Relaxed crystal structures

Ti3Cu4 (I4/mmm), relaxed in PBEsol:
{"group": "I4/mmm", "cell": {"a": 3.098, "c": 19.61}, "sites": [["Ti", "2a", 0, 0, 0], ["Ti", "4e", 0, 0, 0.2929], ["Cu", "4e", 0, 0, 0.1344], ["Cu", "4e", 0, 0, 0.4297]]}

Pu2Cu7 (R-3m), relaxed in r2SCAN:
{"group": "R-3m", "cell": {"a": 5.126, "c": 36.54}, "sites": [["Pu", "6c", 0, 0, 0.351], ["Pu", "6c", 0, 0, 0.4483], ["Cu", "3a", 0, 0, 0], ["Cu", "6c", 0, 0, 0.1126], ["Cu", "6c", 0, 0, 0.2213], ["Cu", "9d", 0.5, 0, 0.5], ["Cu", "18h", 0.1662, 0.8338, 0.9421]]}

Pu2Cu7 (Cmcm), relaxed in r2SCAN:
{"group": "Cmcm", "cell": {"a": 8.758, "b": 5.118, "c": 12.255}, "sites": [["Pu", "8f", 0, 0.1502, 0.1119], ["Cu", "16h", 0.3274, 0.1472, 0.08], ["Cu", "8g", 0.2503, 0.3933, 0.25], ["Cu", "4c", 0, 0.6439, 0.25]]}
